Relaxed structures: P42/mnm IrO2(110) on Fm-3m NaF(100)

1 cell of IrO2(110) on 2 of NaF(100), with [001] along [011]; the film is strained by +1.8% and +1.7% in the plane and −0.5% along its normal. The learned potential PET-MAD placed the film on the substrate, for up to three pairs of terminations. DFT then relaxed up to 6 Å on each side of the interface, with the rest of the substrate held and the rest of the film rigid, and the same atoms of each slab alone.

The interface (16 F, 8 Ir, 16 Na and 16 O atoms), relaxed in r2SCAN+rVV10:
56
Lattice="3.2144 0 0 0 6.4288 0 0 0 43.2" pbc="T T F"
Na 1.608 1.605 6.704
F 0.002 3.213 6.668
Na 1.608 4.819 6.704
F 0.002 6.427 6.668
Na 0.006 0.003 8.978
F 1.615 1.611 8.984
Na 0.006 3.217 8.978
F 1.615 4.825 8.984
F 0 0 11.272
Na 1.607 1.607 11.272
F 0 3.214 11.272
Na 1.607 4.822 11.272
Na 0 0 13.545
F 1.607 1.607 13.545
Na 0 3.214 13.545
F 1.607 4.822 13.545
F 0 0 15.818
Na 1.607 1.607 15.818
F 0 3.214 15.818
Na 1.607 4.822 15.818
Na 0.002 0.006 18.113
F 1.61 1.608 18.092
Na 0.002 3.21 18.113
F 1.61 4.823 18.101
F 0.006 0.067 20.434
Na 1.615 1.609 20.359
F 0.006 3.152 20.432
Na 1.614 4.823 20.355
F 1.571 4.823 22.447
Na 0.017 3.458 23.063
Na 0.014 6.191 23.056
F 2.447 1.611 23.879
O 2.688 4.828 24.818
O 1.026 0.383 25.939
O 1.026 2.844 25.937
Ir 2.617 1.613 25.959
Ir 1.063 4.828 25.996
O 2.674 4.829 27.182
O 2.672 1.615 27.89
Ir 1.067 1.614 29.09
O 1.065 3.604 29.102
Ir 2.673 4.828 29.106
O 1.065 6.052 29.104
O 2.674 1.616 30.289
O 2.674 4.824 31.047
Ir 1.067 4.825 32.249
O 1.067 0.383 32.256
Ir 2.674 1.612 32.252
O 1.066 2.839 32.255
O 2.674 4.818 33.431
O 2.673 1.617 34.191
Ir 2.674 4.835 35.342
Ir 1.067 1.62 35.429
O 1.067 3.617 35.466
O 1.067 6.052 35.47
O 2.674 1.623 36.557

The strained slab of P42/mnm IrO2(110) alone (8 Ir and 16 O atoms), relaxed in r2SCAN+rVV10:
24
Lattice="3.2144 0 0 0 6.4288 0 0 0 25.6" pbc="T T F"
O 2.689 4.841 6.917
O 1.08 0.401 8.057
Ir 2.688 1.627 8.149
O 1.08 2.852 8.058
Ir 1.081 4.841 8.064
O 2.689 4.84 9.278
O 2.688 1.615 10.05
Ir 1.081 1.619 11.232
O 1.081 3.61 11.219
Ir 2.688 4.834 11.218
O 1.081 6.057 11.224
O 2.688 1.62 12.421
O 2.688 4.829 13.178
O 1.081 0.387 14.388
Ir 2.688 1.616 14.383
O 1.08 2.843 14.387
Ir 1.081 4.83 14.381
O 2.688 4.822 15.563
O 2.687 1.621 16.322
Ir 2.688 4.839 17.474
Ir 1.081 1.625 17.56
O 1.081 3.621 17.598
O 1.081 6.057 17.602
O 2.688 1.627 18.688
